Relaxed structures from a DFT study of a free-standing (001) film of 6 cation layers cut from polar orthorhombic (Pca21) ZrO2; polar axis c, with 4 H2O taken up on each face and 1 × (H⁺ taken off on the positive face and H⁺ added on the negative face) per 27 Å² cell

They can include metastable forms, forms that only their symmetry keeps from distorting, and reference structures, such as a clean host or a free molecule. Many lattices were held, and may come from another functional. Learned potentials proposed many of the starting structures, and made any amorphous part.

A film (16 H, 32 O and 12 Zr atoms), relaxed in r2SCAN+rVV10:
60
Lattice="5.0622 0 0 0 5.2732 0 0 0 35" pbc="T T F"
H 2.648 3.071 7.043
H 2.634 4.653 7.025
O 3.233 1.223 7.347
O 2.193 3.862 7.381
H 4.187 1.193 7.472
H 2.855 1.264 8.267
H 2.664 3.968 8.933
O 2.204 1.431 9.821
H 1.486 2.107 9.847
O 2.925 4.092 9.892
H 4.048 5.222 10.125
O 4.664 0.642 10.497
O 0.44 3.289 10.712
Zr 3.732 2.471 11.129
Zr 1.413 5.035 11.132
O 2.358 1.231 12.381
O 2.791 3.886 12.388
O 4.681 1.966 13.05
O 0.443 4.635 13.082
Zr 1.366 2.802 13.649
Zr 3.736 0.171 13.685
O 2.334 1.398 14.935
O 2.75 4.028 14.937
O 0.392 3.308 15.547
O 4.685 0.676 15.571
Zr 3.717 2.473 16.201
Zr 1.364 5.101 16.193
O 2.333 1.234 17.479
O 2.74 3.874 17.479
O 4.693 1.956 18.083
O 0.379 4.59 18.077
Zr 3.713 0.168 18.733
Zr 1.363 2.802 18.734
O 2.34 1.411 20.027
O 2.736 4.045 20.024
O 4.694 0.695 20.61
O 0.373 3.326 20.599
Zr 3.728 2.475 21.284
Zr 1.344 5.108 21.273
O 2.318 1.256 22.566
O 2.748 3.897 22.559
O 0.345 4.539 23.112
O 4.717 1.902 23.167
Zr 3.676 0.161 23.778
Zr 1.382 2.821 23.823
O 2.782 3.99 25.049
O 2.328 1.337 25.075
H 0.733 0.712 25.548
H 4.458 2.85 25.593
O 4.918 0.291 25.711
O 0.322 3.117 25.691
H 0.083 4.543 25.784
H 2.534 1.433 26.027
H 2.626 4.063 26.01
H 1.263 3.442 27.226
H 3.961 0.874 27.262
O 3.136 1.14 27.708
O 2.057 3.764 27.703
H 2.706 0.297 27.941
H 2.512 2.948 27.975

A film (16 H, 32 O and 12 Zr atoms), relaxed in r2SCAN+rVV10:
60
Lattice="5.0622 0 0 0 5.2732 0 0 0 35" pbc="T T F"
H 2.642 3.001 7.042
H 2.625 4.583 7.013
O 3.225 1.155 7.345
O 2.184 3.794 7.372
H 4.178 1.122 7.478
H 2.841 1.211 8.261
H 2.641 3.933 8.926
O 2.18 1.412 9.811
H 1.463 2.087 9.831
O 2.9 4.073 9.883
H 4.024 5.206 10.116
O 4.639 0.627 10.488
O 0.416 3.274 10.708
Zr 3.706 2.457 11.122
Zr 1.389 5.021 11.124
O 2.331 1.219 12.372
O 2.766 3.875 12.379
O 4.653 1.954 13.043
O 0.417 4.624 13.074
Zr 1.338 2.791 13.64
Zr 3.709 0.16 13.678
O 2.306 1.387 14.926
O 2.722 4.017 14.928
O 0.364 3.297 15.538
O 4.656 0.664 15.565
Zr 3.69 2.463 16.192
Zr 1.336 5.09 16.184
O 2.305 1.223 17.47
O 2.713 3.863 17.47
O 4.666 1.945 18.075
O 0.352 4.576 18.069
Zr 3.686 0.157 18.725
Zr 1.337 2.79 18.725
O 2.315 1.398 20.019
O 2.711 4.032 20.016
O 4.671 0.682 20.599
O 0.35 3.31 20.593
Zr 3.703 2.461 21.273
Zr 1.318 5.095 21.267
O 2.718 3.877 22.549
O 2.288 1.244 22.559
O 0.309 4.516 23.099
O 4.682 1.893 23.162
Zr 3.658 0.148 23.808
Zr 1.366 2.798 23.776
O 2.655 3.997 25.039
O 2.253 1.352 25.068
H 0.631 0.614 25.511
H 4.391 2.694 25.637
O 4.787 0.28 25.659
O 0.198 3.11 25.733
H 5.048 4.139 25.777
H 2.446 1.432 26.021
H 2.542 4.036 26.009
H 3.977 0.82 27.043
H 1.316 3.447 27.529
O 3.262 1.14 27.654
O 2.218 3.708 27.765
H 2.67 2.854 27.921
H 2.852 0.326 27.987

A film (16 H, 32 O and 12 Zr atoms), relaxed in r2SCAN+rVV10:
60
Lattice="5.0622 0 0 0 5.2732 0 0 0 35" pbc="T T F"
H 2.661 3.043 7.046
H 2.646 4.626 7.023
O 3.239 1.195 7.352
O 2.205 3.835 7.38
H 4.192 1.164 7.485
H 2.855 1.243 8.269
H 2.662 3.954 8.933
O 2.198 1.422 9.82
H 1.481 2.098 9.844
O 2.92 4.083 9.892
H 4.042 5.214 10.124
O 4.659 0.635 10.495
O 0.435 3.281 10.713
Zr 3.726 2.463 11.129
Zr 1.408 5.028 11.131
O 2.352 1.224 12.379
O 2.785 3.88 12.387
O 4.673 1.959 13.049
O 0.437 4.629 13.081
Zr 1.358 2.795 13.647
Zr 3.729 0.164 13.685
O 2.326 1.392 14.933
O 2.742 4.021 14.936
O 0.383 3.3 15.544
O 4.675 0.669 15.572
Zr 3.708 2.467 16.199
Zr 1.355 5.094 16.191
O 2.323 1.228 17.477
O 2.73 3.866 17.478
O 4.683 1.951 18.085
O 0.369 4.58 18.069
Zr 3.704 0.159 18.729
Zr 1.355 2.796 18.733
O 2.331 1.401 20.025
O 2.727 4.042 20.024
O 4.694 0.679 20.596
O 0.371 3.327 20.601
Zr 3.727 2.465 21.271
Zr 1.341 5.104 21.279
O 2.327 1.242 22.562
O 2.761 3.882 22.567
O 4.747 1.888 23.093
O 0.362 4.536 23.161
Zr 3.689 0.167 23.775
Zr 1.386 2.792 23.816
O 2.468 1.428 25.052
O 2.738 4.054 25.078
H 4.425 3.226 25.573
H 0.693 0.014 25.651
O 4.884 0.433 25.729
O 0.267 2.879 25.676
H 0.015 1.469 25.783
H 2.59 1.688 25.982
H 2.601 4.318 26.007
H 1.255 2.606 27.161
H 3.83 5.188 27.294
O 2.032 2.295 27.674
O 2.983 4.941 27.703
H 2.567 0.522 27.926
H 2.457 3.115 27.977
